Relaxed structures from a DFT study of an N vacancy near the interface of Al2O3 on Al0.25Ga0.75N(0001)

They can include metastable forms and reference structures, such as a clean host or a free molecule. Learned potentials proposed many of the starting structures, and made any amorphous part.

A periodic cell (Al71Ga56H4N74O79, charge -2, net moment 1 μB), relaxed in HSE06:
284
Lattice="11.4785 0 0 -0.4415 11.47 0 -0.3357 -0.4538 23.5157" pbc="T T T"
N 5.592 3.192 0.031
N 0.823 10.098 0.034
N 2.541 4.01 0.118
N 10.967 4.796 0.134
N 7.862 5.501 0.073
N 0.371 1.679 0.209
N 8.741 2.4 0.163
N 4.726 6.294 0.208
N 6.941 8.594 0.183
N 3.985 9.314 0.207
N 6.556 0.168 0.317
N 1.747 7.091 0.28
N 10.062 7.853 0.327
N 9.139 10.922 0.333
Al 5.19 1.464 0.727
Ga 2.195 2.181 0.729
Ga 7.367 3.725 0.707
Ga 2.613 10.637 0.689
Ga 10.498 3 0.783
Ga 4.329 4.47 0.783
Ga 1.238 5.271 0.832
Ga 9.592 6.013 0.834
Ga 6.553 6.771 0.797
Al 8.307 0.715 0.902
Al 3.496 7.583 0.851
Ga 0.379 8.38 0.887
Ga 8.688 9.097 0.92
Al 5.68 9.837 0.865
Ga 10.993 11.328 0.851
N 2.689 10.716 2.566
N 5.201 1.421 2.662
N 2.161 2.177 2.691
N 10.527 2.967 2.723
N 7.409 3.737 2.695
N 4.319 4.498 2.732
N 6.528 6.805 2.745
N 3.402 7.567 2.73
N 5.689 9.891 2.743
N 8.264 0.682 2.772
N 1.245 5.314 2.773
N 9.622 6.024 2.778
N 0.409 8.335 2.8
N 8.74 9.092 2.826
N 10.991 11.346 2.772
Al 6.516 0.186 3.34
Al 3.458 0.93 3.314
Ga 5.646 3.203 3.332
Ga 3.869 9.389 3.337
Ga 0.377 1.663 3.397
Ga 8.746 2.475 3.369
Ga 2.546 3.976 3.361
Ga 10.956 4.747 3.403
Ga 7.842 5.515 3.375
Ga 4.747 6.298 3.365
Al 1.673 7.078 3.412
Ga 10.108 7.83 3.415
Ga 6.971 8.589 3.424
Ga 9.212 10.887 3.425
Ga 1.012 10.167 3.561
N 6.514 0.183 5.241
N 3.403 0.904 5.229
N 0.281 1.731 5.333
N 8.765 2.481 5.328
N 5.634 3.216 5.289
N 2.53 3.963 5.31
N 7.796 5.543 5.326
N 4.779 6.317 5.32
N 1.638 7.019 5.299
N 3.832 9.388 5.287
N 10.906 4.705 5.359
N 10.013 7.833 5.355
N 6.979 8.565 5.373
N 9.162 10.841 5.366
Al 2.336 10.58 5.743
Ga 8.289 0.672 5.925
Ga 5.147 1.415 5.888
Ga 2.066 2.156 5.929
Ga 7.399 3.733 5.922
Ga 4.298 4.505 5.888
Ga 9.6 6.039 5.929
Al 6.514 6.81 5.912
Ga 3.382 7.598 5.902
Al 8.739 9.093 5.948
Ga 5.601 9.873 5.905
Al 10.493 2.948 5.957
Ga 1.208 5.258 5.954
Ga 0.327 8.51 6.001
Ga -0.427 11.233 6.034
N 4.247 4.49 7.838
N 6.507 6.803 7.806
N 2.494 10.583 7.754
N 8.248 0.706 7.896
N 5.125 1.437 7.851
N 2.029 2.219 7.929
N 10.468 2.913 7.878
N 7.409 3.694 7.883
N 1.23 5.205 7.946
N 9.584 6.004 7.88
N 3.404 7.61 7.873
N 8.721 9.098 7.857
N 5.549 9.874 7.863
N 0.307 8.262 8.003
N 11.355 -0.026 8.05
Ga 5.596 3.223 8.429
Ga 4.729 6.297 8.405
Ga 6.927 8.62 8.431
Al 3.798 9.382 8.421
Ga 6.467 0.189 8.486
Ga 3.346 0.883 8.456
Al 8.724 2.444 8.463
Al 2.549 3.952 8.471
Ga 10.883 4.72 8.505
Ga 7.812 5.517 8.465
Ga 1.654 7.032 8.517
Ga 10.019 7.781 8.529
Ga 0.754 10.083 8.514
Ga 9.153 10.892 8.527
Al 0.298 1.697 8.558
N 4.745 6.274 10.336
N 3.817 9.415 10.347
N 8.75 2.469 10.355
N 5.578 3.265 10.377
N 2.633 3.971 10.395
N 7.782 5.533 10.424
N 6.902 8.695 10.377
N 6.429 0.202 10.457
N 3.34 0.877 10.46
N 0.281 1.696 10.525
N 10.848 4.7 10.491
N 1.679 7.01 10.514
N 10.015 7.755 10.488
N 0.823 10.04 10.518
N 9.164 10.884 10.492
Ga 7.377 3.713 10.91
Ga 1.212 5.186 10.891
Ga 5.09 1.504 11
Ga 2.069 2.218 11.049
Al 10.433 2.935 11.046
Al 4.359 4.558 10.978
Ga 6.477 6.866 10.952
Ga 3.473 7.598 10.958
Ga 8.707 9.105 11.013
Al 5.555 9.906 10.965
Ga 8.238 0.691 11.065
Ga 0.314 8.249 11.123
Al 2.521 10.596 11.098
Ga -0.086 -0.185 11.165
Ga 9.51 6.005 11.175
H 8.222 0.758 12.607
O 1.132 4.966 12.73
O 6.589 7.342 12.726
O 5.311 9.905 12.717
O 4.733 2.008 12.843
O 7.32 3.384 12.755
O 4.711 4.752 12.755
O 3.873 7.486 12.769
O 9.044 8.962 12.842
O 10.389 2.97 12.88
O 2.578 10.793 12.908
O 1.877 2.407 12.994
O 8.985 6.106 13.023
O -0.263 10.727 12.998
O 0.215 7.871 13.055
Al 5.68 3.375 13.62
Al 8.145 7.639 13.558
Al 8.739 2.851 13.748
Al 0.514 3.524 13.654
Al 5.314 8.295 13.683
Al 3.983 6.046 13.786
Al 0.818 6.363 13.774
Al 4.154 10.735 13.828
Al 10.565 9.193 13.929
Al 3.328 2.144 13.978
Al 1.13 11.147 14.176
O 8.694 1.279 14.627
O -0.38 5.38 14.617
O 2.399 6.169 14.64
O 5.548 0.391 14.817
Al 9.322 5.709 14.801
O 6.957 8.558 14.756
O 4.154 3.502 14.853
O 5.093 6.775 14.913
O 4.24 9.306 14.865
O 3.108 0.68 15.002
O 9.573 7.603 15
O 0.444 0.803 15.057
O 6.694 2.902 15.081
O 9.017 3.956 15.054
O 0.755 9.653 15.127
O 9.484 10.193 15.121
Al 10.173 0.445 15.251
Al 7.048 1.076 15.43
O 0.831 3.352 15.392
O 7.512 5.847 15.543
Al 8.015 9.531 15.833
Al 6.502 7.236 16.003
Al 7.502 4.13 16.184
Al -0.123 4.739 16.325
Al 4.517 0.749 16.357
Al 2.355 6.339 16.411
O 7.277 11 16.398
Al 0.552 1.925 16.553
Al 4.36 3.848 16.591
Al 4.028 9.022 16.554
O 2.511 8.092 16.724
O 10.312 1.281 16.773
O 9.742 5.693 16.825
Al 0.988 9.11 16.77
O 0.75 6.12 16.888
Al 9.638 7.474 16.914
O 6.163 1.324 17.033
O 7.98 8.172 16.983
O 3.83 2.258 17.156
O 5.939 4.401 17.235
O 5.309 7.941 17.219
O 3.281 5.112 17.274
O 10.809 8.772 17.302
O 3.961 10.653 17.295
O -0.204 3.404 17.546
O 8.498 3.697 17.666
Al 7.18 0.275 17.922
Al 9.622 2.382 17.95
O 1.497 1.312 17.983
O 1.572 9.804 18.352
O 8.498 1.101 18.643
Al 9.089 5.242 18.558
Al 3.315 2.252 18.853
O 9.728 7.123 18.863
Al 5.078 7.583 18.947
Al 10.28 9.201 18.984
Al 1.524 -0.084 19.091
Al 5.907 4.549 19.059
O 5.913 10.702 19.081
O 2.119 3.594 19.198
Al 2.937 5.224 19.24
O 3.748 8.728 19.247
O 8.685 10.022 19.195
Al 4.093 10.567 19.209
O -0.63 10.916 19.187
Al 0.285 3.369 19.331
O 4.661 5.917 19.28
O 1.698 6.562 19.354
O 3.412 0.529 19.455
O 10.564 2.063 19.479
O 4.817 3.197 19.535
O 10.658 4.85 19.466
Al 1.95 8.366 19.517
Al 9.851 0.39 19.566
O 7.544 5.119 19.575
Al -0.178 6.57 19.687
Al 7.119 9.605 19.727
O 6.509 8.016 19.797
O 0.13 8.419 19.945
O 1.599 -0.344 20.995
O 6.732 2.015 21.224
O 0.558 3.546 21.208
O 3.063 5.042 21.164
O 3.993 10.526 21.16
O 9.292 0.523 21.289
O 2.062 8.593 21.324
O 3.409 2.221 21.386
O 5.806 4.689 21.418
O 10.815 6.278 21.448
Al 3.195 0.385 21.53
Al 5.245 2.865 21.45
O 8.952 3.768 21.48
Al 7.605 5.046 21.536
O 7.248 9.673 21.492
O 8.031 6.843 21.6
O 4.841 7.546 21.567
O 10.024 9.193 21.597
Al 0.488 9.523 21.627
Al 8.344 2.04 21.793
Al 2.249 3.567 21.761
Al 10.605 4.463 21.752
Al 6.64 7.989 21.766
Al 4.479 5.812 21.867
Al 3.69 8.913 21.878
Al 9.641 7.459 22.025
Al 8.76 10.392 22.039
H 0.017 1.192 22.707
H 6.257 -0.307 22.81
H 1.37 6.66 22.779
N 3.181 0.463 23.475

A periodic cell (Al142Ga112H8N149O158, charge +3), relaxed in HSE06:
569
Lattice="11.037 11.47 0 -11.92 11.47 0 -0.3357 -0.4538 23.5157" pbc="T T T"
N -8.433 12.354 0.014
N 3.051 12.37 0.015
N 2.53 3.993 0.116
N -0.534 4.792 0.11
N -3.646 5.494 0.073
N 0.799 10.092 0.114
N -6.346 14.648 0.051
N 5.131 14.653 0.055
N 2.085 15.473 0.117
N -0.975 16.272 0.108
N -4.081 16.966 0.072
N 0.357 21.563 0.063
N 0.353 1.682 0.198
N 4.71 6.288 0.205
N -4.565 8.594 0.188
N 6.922 8.592 0.189
N -7.537 9.33 0.25
N 3.954 9.326 0.247
N -0.088 13.172 0.193
N -3.201 13.872 0.155
N 8.277 13.869 0.153
N 4.264 17.763 0.203
N 1.74 7.066 0.276
N -1.456 7.835 0.326
N -2.382 10.925 0.323
N 9.112 10.924 0.327
N -5.394 11.634 0.319
N 6.09 11.635 0.323
N 1.29 18.554 0.277
N -1.881 19.317 0.324
Ga -1.006 2.999 0.739
Ga 2.609 10.636 0.691
Ga -0.563 11.378 0.736
Al -6.757 12.93 0.72
Al 4.74 12.938 0.719
Ga -9.74 13.642 0.711
Ga 1.743 13.664 0.709
Ga -1.459 14.499 0.738
Ga -4.581 15.193 0.678
Ga 6.903 15.186 0.675
Ga 1.217 5.229 0.791
Ga -1.92 5.981 0.793
Ga -4.951 6.763 0.771
Al 3.495 7.566 0.834
Ga 0.339 8.297 0.779
Al 5.677 9.836 0.85
Ga -8.918 10.624 0.75
Ga -7.601 15.93 0.757
Ga 3.875 15.941 0.757
Ga 0.774 16.733 0.789
Ga -2.353 17.478 0.796
Ga -5.381 18.233 0.771
Al 3.039 19.048 0.839
Ga -0.088 19.826 0.845
Ga -0.966 22.809 0.8
Ga -2.83 9.092 0.885
Ga 8.671 9.096 0.889
Al -5.826 9.837 0.853
Al -3.657 12.199 0.869
Al 7.843 12.189 0.876
N -0.969 2.969 2.701
N 4.309 4.492 2.725
N -4.963 6.801 2.734
N 6.516 6.798 2.734
N 3.392 7.564 2.734
N -5.825 9.891 2.744
N 5.657 9.891 2.747
N -8.934 10.669 2.717
N 2.57 10.673 2.724
N -0.549 11.388 2.748
N 10.943 11.372 2.747
N -6.758 12.865 2.671
N 4.724 12.864 2.676
N -9.774 13.637 2.694
N 1.705 13.639 2.703
N -1.412 14.445 2.704
N -4.529 15.198 2.688
N 6.953 15.195 2.684
N 3.865 15.964 2.725
N 2.951 19.033 2.73
N 1.233 5.301 2.755
N -1.872 6.01 2.761
N 0.383 8.293 2.793
N -2.76 9.093 2.815
N 8.723 9.093 2.81
N -3.687 12.156 2.758
N 7.795 12.154 2.759
N 0.793 16.775 2.752
N -2.316 17.489 2.757
N -0.053 19.779 2.789
Ga 0.805 10.112 2.919
Ga 0.36 1.694 3.345
Ga 2.549 3.963 3.327
Ga -3.663 5.499 3.338
Ga 4.757 6.273 3.343
Ga -1.442 7.794 3.35
Ga 3.889 9.349 3.324
Ga -7.623 9.368 3.338
Al -5.438 11.654 3.323
Al 6.064 11.656 3.326
Al -8.487 12.398 3.327
Al 3.005 12.424 3.319
Ga -0.08 13.199 3.326
Ga 8.29 13.945 3.343
Ga -3.197 13.955 3.341
Ga -6.288 14.662 3.309
Ga 5.194 14.676 3.298
Ga 2.102 15.462 3.336
Ga -4.091 16.974 3.347
Ga 4.3 17.76 3.343
Ga -0.535 4.736 3.365
Al 1.692 7.025 3.351
Ga -4.547 8.578 3.396
Ga 6.963 8.572 3.386
Ga -2.349 10.89 3.362
Ga 9.164 10.89 3.384
Ga -0.976 16.236 3.364
Al 1.235 18.521 3.366
Ga -1.852 19.281 3.372
Ga 0.362 21.587 3.39
N -5.419 11.645 5.229
N 6.074 11.649 5.238
N -8.521 12.363 5.248
N 2.961 12.385 5.25
N 0.309 1.722 5.308
N -2.702 2.479 5.309
N 2.554 3.959 5.286
N -0.554 4.706 5.337
N -3.687 5.543 5.3
N -6.691 6.319 5.305
N 4.789 6.316 5.307
N 1.676 7.021 5.264
N -1.465 7.83 5.317
N 7.004 8.55 5.344
N -7.643 9.387 5.293
N 3.851 9.372 5.286
N -10.657 10.127 5.338
N -2.323 10.834 5.331
N 9.169 10.84 5.341
N -0.13 13.216 5.303
N -3.136 13.944 5.311
N -6.276 14.682 5.274
N 5.201 14.707 5.265
N 2.095 15.445 5.295
N -0.993 16.2 5.329
N -4.11 17.013 5.306
N 1.223 18.508 5.267
N -1.882 19.312 5.326
N -4.49 8.565 5.353
Ga 2.093 2.172 5.944
Al -0.978 2.944 5.945
Ga -4.065 3.732 5.915
Ga 4.325 4.498 5.889
Ga -1.924 5.964 5.923
Al -4.963 6.809 5.907
Al 6.534 6.798 5.907
Ga -8.057 7.587 5.912
Ga 3.448 7.565 5.937
Al -2.768 9.079 5.946
Al 8.751 9.086 5.928
Ga -5.863 9.864 5.912
Ga 5.713 9.854 5.913
Al -8.933 10.629 5.921
Ga -3.712 12.18 5.926
Ga 7.859 12.152 5.924
Ga -6.765 12.903 5.897
Ga 4.794 12.956 5.9
Al -1.441 14.498 5.946
Ga -4.515 15.213 5.915
Ga 3.871 15.993 5.889
Ga 0.781 16.74 5.949
Ga -2.321 17.514 5.918
Ga -0.093 19.801 5.933
Ga -0.089 -0.084 5.96
Ga 1.234 5.171 5.955
Ga 1.658 13.691 5.97
Ga 0.241 7.914 6.059
Al 2.985 10.761 6.064
Ga -0.848 11.683 6.096
N 4.268 4.496 7.828
N -4.945 6.807 7.793
N 6.532 6.808 7.793
N -2.725 9.099 7.83
N 8.75 9.1 7.822
N -8.914 10.609 7.821
N 2.568 10.608 7.827
N -6.762 12.917 7.846
N 4.711 12.912 7.844
N -1.419 14.371 7.849
N 3.826 15.966 7.827
N -0.06 -0.049 7.916
N 2.056 2.229 7.918
N -0.982 2.908 7.854
N -4.044 3.701 7.864
N 1.251 5.228 7.92
N -1.861 6.015 7.857
N -8.047 7.624 7.864
N 3.432 7.621 7.873
N 0.347 8.308 7.882
N -5.894 9.878 7.857
N 5.576 9.878 7.85
N -0.505 11.425 7.923
N -3.635 12.173 7.877
N 7.839 12.176 7.88
N 1.613 13.7 7.929
N -4.482 15.17 7.865
N 0.808 16.698 7.922
N -2.303 17.483 7.858
N -0.095 19.787 7.88
Ga -6.725 6.303 8.418
Ga 4.772 6.285 8.425
Ga -4.537 8.615 8.447
Ga 6.971 8.613 8.447
Ga -6.293 14.703 8.442
Ga 5.185 14.716 8.448
Al 0.329 1.687 8.547
Al -2.73 2.448 8.463
Al 2.578 3.96 8.488
Ga -0.576 4.71 8.517
Ga -3.649 5.521 8.478
Ga 1.708 7.028 8.547
Ga -1.461 7.785 8.546
Al -7.628 9.38 8.469
Al 3.879 9.351 8.504
Ga -10.671 10.096 8.537
Ga 0.806 10.092 8.538
Ga -2.327 10.871 8.544
Ga 9.198 10.886 8.504
Ga -5.435 11.662 8.51
Ga 6.066 11.665 8.511
Ga -8.528 12.389 8.513
Al -3.176 13.925 8.466
Al 2.131 15.458 8.489
Ga -1.013 16.203 8.513
Ga -4.076 16.994 8.472
Ga 1.236 18.532 8.509
Ga -1.86 19.267 8.508
Ga 2.958 12.433 8.554
Al -0.106 13.193 8.584
N -2.702 2.471 10.341
N -6.708 6.279 10.333
N 4.77 6.28 10.337
N -3.142 13.938 10.342
N 2.652 3.982 10.391
N -3.667 5.538 10.418
N -4.54 8.701 10.373
N 6.936 8.701 10.372
N -7.624 9.415 10.362
N 3.853 9.413 10.374
N 9.214 10.884 10.446
N -6.316 14.742 10.372
N 5.161 14.739 10.375
N 2.211 15.451 10.392
N -4.109 17.008 10.415
N 0.303 1.684 10.493
N -0.603 4.702 10.477
N 1.694 7.029 10.49
N -1.417 7.762 10.465
N -10.629 10.045 10.498
N 0.848 10.044 10.478
N -2.264 10.883 10.461
N -5.459 11.679 10.463
N 6.016 11.677 10.462
N -8.553 12.363 10.477
N 2.924 12.364 10.49
N -0.137 13.152 10.505
N -1.044 16.168 10.474
N 1.253 18.501 10.477
N -1.858 19.231 10.451
Ga -4.073 3.714 10.925
Ga 1.234 5.191 10.908
Ga -4.517 15.189 10.922
Ga 0.793 16.678 10.897
Al 4.386 4.56 10.995
Ga -4.978 6.865 10.97
Ga 6.508 6.867 10.97
Ga -7.983 7.601 10.975
Ga 3.503 7.592 10.994
Ga -2.743 9.107 11.027
Ga 8.751 9.108 11.008
Al -5.89 9.91 10.994
Al 5.601 9.911 11.004
Ga -6.801 12.987 11.034
Ga 4.69 12.986 11.046
Al 3.943 16.034 10.994
Ga 2.083 2.227 11.075
Al -1.021 2.929 11.05
Al -8.927 10.601 11.112
Al 2.553 10.6 11.12
Ga -3.649 12.167 11.072
Ga 7.845 12.158 11.062
Ga 1.644 13.713 11.096
Al -1.468 14.41 11.058
Ga -1.943 6.003 11.191
Ga 0.339 8.253 11.166
Ga -11.978 11.285 11.189
Ga -0.502 11.288 11.202
Ga -2.382 17.486 11.18
Ga -0.101 19.728 11.15
H -3.594 12.17 12.608
H 7.866 12.181 12.6
O 1.158 4.991 12.728
O -4.867 7.357 12.725
O 6.608 7.359 12.726
O -6.146 9.913 12.73
O 5.326 9.915 12.734
O -4.584 14.829 12.746
O 6.892 14.833 12.75
O 0.72 16.466 12.719
O -7.591 7.48 12.77
O 3.884 7.481 12.784
O -2.4 8.953 12.832
O -7.184 13.498 12.843
O 4.291 13.492 12.847
O -7.174 16.236 12.753
O 4.3 16.231 12.753
O -2.843 20.427 12.824
O -1.076 2.981 12.87
O -8.887 10.786 12.903
O 2.585 10.777 12.903
O -1.519 14.451 12.872
O 1.877 2.432 12.99
O -2.471 6.111 13.011
O 0.244 7.868 13.047
O -0.23 10.714 12.983
O 1.431 13.904 12.997
O -2.914 17.58 13.006
O -0.202 19.342 13.045
O -0.68 22.199 12.989
Al -3.316 7.644 13.573
Al -6.226 14.852 13.632
Al 5.25 14.852 13.636
Al -3.752 19.117 13.567
Al 0.508 3.562 13.677
Al -6.15 8.3 13.699
Al 5.332 8.301 13.707
Al 0.056 15.056 13.683
Al -2.725 2.849 13.759
Al 4.006 6.038 13.809
Al 0.845 6.369 13.8
Al -7.317 10.74 13.839
Al 4.157 10.743 13.846
Al -3.17 14.32 13.761
Al 3.559 17.513 13.799
Al 0.401 17.845 13.79
Al -0.898 9.182 13.969
Al -8.594 13.632 13.987
Al 2.879 13.631 13.994
Al -1.336 20.664 13.953
Al 1.141 11.145 14.198
Al -10.336 11.15 14.191
O -0.361 5.351 14.601
O -3.221 12.745 14.621
O 8.259 12.746 14.621
O -0.799 16.806 14.588
O 1.977 17.639 14.648
O 2.421 6.168 14.654
Al -2.139 5.703 14.804
O -4.503 8.563 14.758
O 6.975 8.565 14.757
O -6.365 11.873 14.814
O 5.113 11.874 14.818
O -7.761 15 14.845
O 3.716 14.993 14.846
Al -2.581 17.172 14.799
O -6.364 6.782 14.911
O 5.115 6.787 14.919
O -7.229 9.308 14.866
O 4.247 9.31 14.87
O -1.869 7.602 14.989
O -8.807 12.147 14.985
O 2.673 12.137 14.981
O -2.315 19.066 14.986
O 0.451 0.797 15.073
O -2.448 3.956 15.056
O 0.745 9.633 15.122
O -1.995 10.194 15.119
O 9.486 10.194 15.117
O 0.006 12.258 15.073
O -5.211 14.381 15.079
O 6.264 14.38 15.082
O -2.888 15.424 15.057
O 0.306 21.112 15.119
Al -1.748 11.916 15.27
Al 9.735 11.916 15.265
O 0.85 3.352 15.407
Al -4.866 12.553 15.437
Al 6.617 12.551 15.438
O 0.409 14.815 15.408
O -3.945 5.858 15.531
O -4.39 17.323 15.53
Al -3.466 9.546 15.845
Al 8.018 9.544 15.844
Al -4.963 7.24 16.01
Al 6.523 7.241 16.014
Al -3.971 4.141 16.183
Al -4.412 15.61 16.184
Al -0.11 4.744 16.335
Al -0.556 16.208 16.333
Al 2.366 6.348 16.425
O -4.196 11.015 16.412
O 7.282 11.012 16.41
Al -7.395 12.221 16.353
Al 4.09 12.219 16.358
Al 1.921 17.818 16.419
Al 0.555 1.933 16.562
Al -7.446 9.029 16.555
Al 4.038 9.028 16.558
Al 0.112 13.399 16.562
Al -7.564 15.327 16.59
Al 3.913 15.326 16.589
O -8.959 8.099 16.73
O 2.525 8.099 16.738
O -1.161 1.292 16.782
O -1.725 5.692 16.825
Al 0.995 9.097 16.774
O -1.603 12.756 16.787
O -2.165 17.155 16.814
Al 0.549 20.574 16.77
O 0.747 6.151 16.865
Al -1.829 7.472 16.912
O 0.302 17.615 16.856
Al -2.269 18.935 16.911
O -3.483 8.178 16.984
O -5.762 12.809 17.033
O 5.72 12.804 17.037
O -3.926 19.641 16.98
O -8.102 13.731 17.128
O 3.378 13.727 17.128
O -6.165 7.945 17.222
O 5.314 7.948 17.23
O -5.986 15.887 17.227
O 5.491 15.888 17.225
O 3.271 5.109 17.297
O -0.667 8.774 17.305
O -7.521 10.66 17.298
O 3.956 10.658 17.305
O 2.827 16.578 17.291
O -1.113 20.243 17.302
O -0.2 3.42 17.562
O -0.642 14.884 17.561
O -2.986 3.707 17.671
O -3.427 15.174 17.672
Al -4.756 11.761 17.932
Al 6.729 11.755 17.933
Al -1.866 2.388 17.956
O -10.403 12.81 18.011
O 1.078 12.8 18.006
Al -2.308 13.856 17.958
O -9.916 9.805 18.358
O 1.566 9.799 18.367
Al -2.399 5.243 18.562
Al -2.839 16.714 18.561
O -3.429 12.57 18.655
O 8.049 12.577 18.653
Al -8.671 13.698 18.8
Al 2.808 13.7 18.8
O -1.748 7.114 18.871
Al -6.419 7.582 18.942
Al 5.067 7.582 18.949
O -2.195 18.566 18.858
Al -1.196 9.212 18.97
Al -6.033 16.014 19.044
Al 5.442 16.017 19.041
Al -1.635 20.693 18.969
O -5.576 10.704 19.086
O 5.904 10.706 19.091
Al -10.397 11.384 19.102
Al 1.079 11.382 19.1
O 2.105 3.593 19.23
Al 2.925 5.22 19.246
O 8.687 10.019 19.226
Al -7.396 10.568 19.21
Al 4.088 10.569 19.212
O -0.631 10.924 19.187
O 1.662 15.059 19.227
Al 2.479 16.692 19.24
O -1.074 22.403 19.18
Al 0.278 3.359 19.341
O 4.647 5.92 19.313
O -7.741 8.731 19.267
O 3.741 8.73 19.291
O -2.787 10.012 19.252
Al -0.166 14.829 19.341
O 4.203 17.389 19.306
O 1.677 6.566 19.364
O 1.236 18.033 19.353
O -0.928 2.067 19.487
O -0.843 4.839 19.523
Al 1.941 8.365 19.53
O -8.524 11.994 19.473
O 2.95 11.992 19.483
O -1.365 13.53 19.486
O -7.137 14.664 19.526
O 4.341 14.662 19.525
O -1.283 16.303 19.52
Al 1.496 19.837 19.521
O -3.958 5.118 19.576
Al -2.073 11.863 19.57
Al 9.404 11.866 19.567
O -4.398 16.587 19.577
Al -0.186 6.573 19.7
Al -4.377 9.6 19.721
Al 7.109 9.605 19.728
Al -0.629 18.045 19.693
O -4.995 8.011 19.811
O 6.489 8.015 19.816
O 0.112 8.437 19.97
O -0.332 19.901 19.953
O -10.34 11.122 21.019
O 1.136 11.12 21.034
O 0.54 3.521 21.225
O 3.035 5.043 21.181
O -7.497 10.528 21.191
O 3.982 10.532 21.198
O -5.218 13.46 21.231
O 6.258 13.467 21.234
O 0.097 14.984 21.227
O 2.592 16.512 21.174
O -9.441 8.584 21.344
O -2.632 11.999 21.3
O 8.842 11.999 21.294
O 2.038 8.585 21.362
O -8.514 13.669 21.433
O 2.962 13.674 21.436
Al -6.704 14.32 21.395
Al 4.772 14.328 21.393
O -6.133 16.139 21.43
O 5.339 16.145 21.429
O -2.56 3.765 21.482
Al -3.904 5.038 21.502
O -0.667 6.294 21.469
O -4.259 9.668 21.498
O 7.229 9.673 21.502
Al -8.74 11.842 21.538
Al 2.743 11.85 21.523
O -2.998 15.233 21.48
Al -4.339 16.512 21.504
O -1.106 17.761 21.459
O -3.478 6.837 21.61
O -6.666 7.555 21.604
O 4.823 7.55 21.608
Al 0.464 9.513 21.611
O -3.907 18.307 21.61
O -1.901 20.667 21.63
Al 0.026 20.988 21.623
Al 2.237 3.549 21.738
Al -0.898 4.461 21.689
Al -4.872 7.987 21.746
O -1.453 9.197 21.661
Al 1.792 15.027 21.738
Al -1.338 15.938 21.688
Al 4.467 5.804 21.844
Al 6.624 7.988 21.751
Al -3.599 13.51 21.767
Al 7.879 13.504 21.767
Al 4.016 17.281 21.845
Al -7.82 8.921 21.893
Al 3.675 8.914 21.877
Al -1.871 7.453 22.003
Al -2.752 10.391 22.006
Al 8.743 10.394 22.02
Al -2.296 18.93 22.01
H 0.01 1.204 22.694
H -0.428 12.721 22.688
H 1.391 6.621 22.771
H -5.706 11.162 22.81
H 5.786 11.163 22.814
H 0.922 18.128 22.774
